Relaxed point defects in GaGeSb (P-3m1)

Each is one defect in a periodic cell, named by the atoms that it adds and removes. Nearby atoms may have rearranged, and its site needn't be the most stable one. Unless it was free, the lattice is the bulk crystal's, which may come from another functional.

One Ga vacancy (Ga17Ge18Sb18), relaxed in r2SCAN+rVV10:
53
Lattice="12.652 0 0 -6.326 10.957 0 25.3041 14.6093 10.3779" pbc="T T T"
Ga 6.326 3.652 1.223
Ga 0 7.305 1.246
Ga 10.628 3.61 1.296
Ga 14.676 3.61 1.296
Ga 4.212 7.399 1.296
Ga 8.44 7.399 1.296
Ga 2.187 10.905 1.296
Ga 10.465 10.905 1.296
Sb 4.503 9.904 2.096
Sb 8.149 9.904 2.096
Sb 6.326 13.062 2.096
Sb 6.326 6.098 2.18
Sb 10.54 6.085 2.21
Sb 14.764 6.085 2.21
Sb 12.652 9.744 2.21
Sb 2.118 13.386 2.18
Sb 10.534 13.386 2.18
Ge 16.88 9.746 4.726
Ge 21.076 9.746 4.726
Ge 18.978 13.379 4.726
Ge 12.652 9.722 4.843
Ge 10.528 13.383 4.829
Ge 14.776 13.383 4.829
Ge 8.42 17.053 4.843
Ge 12.652 17.062 4.829
Ge 16.884 17.053 4.843
Ge 18.978 8.549 5.536
Ge 16.893 12.161 5.536
Ge 21.063 12.161 5.536
Ge 14.781 8.534 5.551
Ge 23.175 8.534 5.551
Ge 12.652 12.176 5.552
Ge 10.545 15.826 5.552
Ge 14.759 15.826 5.552
Ge 18.978 15.803 5.551
Sb 25.304 12.071 8.224
Sb 21.08 12.17 8.18
Sb 29.528 12.17 8.18
Sb 18.978 15.814 8.199
Sb 23.106 15.878 8.224
Sb 27.502 15.878 8.224
Sb 16.858 19.486 8.199
Sb 21.098 19.486 8.199
Sb 25.304 19.487 8.18
Ga 25.304 14.609 8.675
Ga 29.559 14.571 9.227
Ga 33.701 14.571 9.227
Ga 23.209 18.314 9.227
Ga 27.399 18.314 9.227
Ga 31.63 18.262 9.153
Ga 21.139 21.9 9.227
Ga 25.304 21.914 9.172
Ga 29.469 21.9 9.227

One Ge vacancy (Ga18Ge17Sb18), relaxed in r2SCAN+rVV10:
53
Lattice="12.652 0 0 -6.326 10.957 0 25.3041 14.6093 10.3779" pbc="T T T"
Ga 6.326 3.638 1.181
Ga 0 7.304 1.213
Ga 4.205 7.312 1.181
Ga 8.447 7.312 1.181
Ga -2.11 10.958 1.213
Ga 2.11 10.958 1.213
Ga 10.689 3.568 1.335
Ga 14.615 3.568 1.335
Ga 6.326 11.125 1.335
Sb 6.326 6.087 2.149
Sb 10.538 6.074 2.191
Sb 14.766 6.074 2.191
Sb 4.232 9.741 2.191
Sb 8.42 9.741 2.191
Sb 12.652 9.74 2.209
Sb 2.118 13.404 2.191
Sb 10.534 13.404 2.191
Sb 6.326 13.392 2.811
Ge 16.857 9.776 4.834
Ge 21.1 9.776 4.834
Ge 10.518 13.362 4.834
Ge 14.786 13.362 4.834
Ge 8.396 17.037 4.834
Ge 12.652 17.044 4.805
Ge 16.908 17.037 4.834
Ge 12.652 9.74 4.862
Ge 17.022 12.263 5.365
Ge 20.934 12.263 5.365
Ge 18.978 15.65 5.365
Ge 18.978 8.529 5.52
Ge 10.538 15.823 5.52
Ge 14.766 15.823 5.52
Ge 14.778 8.512 5.56
Ge 23.178 8.512 5.56
Ge 12.652 12.194 5.56
Sb 21.062 12.189 8.051
Sb 29.546 12.189 8.051
Sb 18.978 15.798 8.051
Sb 25.304 12.211 8.207
Sb 23.183 15.82 8.179
Sb 27.425 15.82 8.179
Sb 16.838 19.461 8.207
Sb 21.118 19.461 8.207
Sb 25.304 19.493 8.179
Ga 29.556 14.589 9.132
Ga 33.704 14.589 9.132
Ga 31.63 18.229 9.113
Ga 21.115 21.93 9.113
Ga 29.493 21.93 9.113
Ga 25.304 21.954 9.132
Ga 25.304 14.674 9.225
Ga 23.252 18.229 9.225
Ga 27.357 18.229 9.225

One Sb vacancy (Ga18Ge18Sb17), relaxed in r2SCAN+rVV10:
53
Lattice="12.652 0 0 -6.326 10.957 0 25.3041 14.6093 10.3779" pbc="T T T"
Ga 6.326 3.645 1.219
Ga 0 7.315 1.246
Ga 4.211 7.308 1.219
Ga 8.441 7.308 1.219
Ga -2.1 10.952 1.246
Ga 2.1 10.952 1.246
Ga 10.691 3.567 1.254
Ga 14.613 3.567 1.254
Ga 6.326 11.127 1.254
Sb 10.573 6.043 2.212
Sb 14.731 6.043 2.212
Sb 6.326 6.087 2.184
Sb 12.652 9.74 2.24
Sb 4.241 9.787 2.212
Sb 8.411 9.787 2.212
Sb 2.162 13.389 2.212
Sb 10.49 13.389 2.212
Ge 6.326 13.392 4.276
Ge 12.652 17.044 4.836
Ge 12.652 9.74 4.902
Ge 16.859 9.774 4.859
Ge 21.097 9.774 4.859
Ge 10.518 13.366 4.859
Ge 14.786 13.366 4.859
Ge 8.399 17.035 4.859
Ge 16.905 17.035 4.859
Ge 18.978 8.537 5.532
Ge 16.974 12.235 5.482
Ge 20.983 12.235 5.482
Ge 18.978 15.707 5.482
Ge 10.53 15.819 5.532
Ge 14.774 15.819 5.532
Ge 14.776 8.513 5.591
Ge 23.18 8.513 5.591
Ge 12.652 12.193 5.591
Sb 21.064 12.187 8.147
Sb 29.544 12.187 8.147
Sb 18.978 15.801 8.147
Sb 23.169 15.811 8.179
Sb 27.44 15.811 8.179
Sb 25.304 19.51 8.179
Sb 25.304 12.192 8.257
Sb 16.854 19.47 8.257
Sb 21.102 19.47 8.257
Ga 29.547 14.594 9.174
Ga 33.713 14.594 9.174
Ga 25.304 14.681 9.153
Ga 23.258 18.226 9.153
Ga 27.351 18.226 9.153
Ga 31.63 18.221 9.15
Ga 21.122 21.934 9.15
Ga 25.304 21.944 9.174
Ga 29.486 21.934 9.15
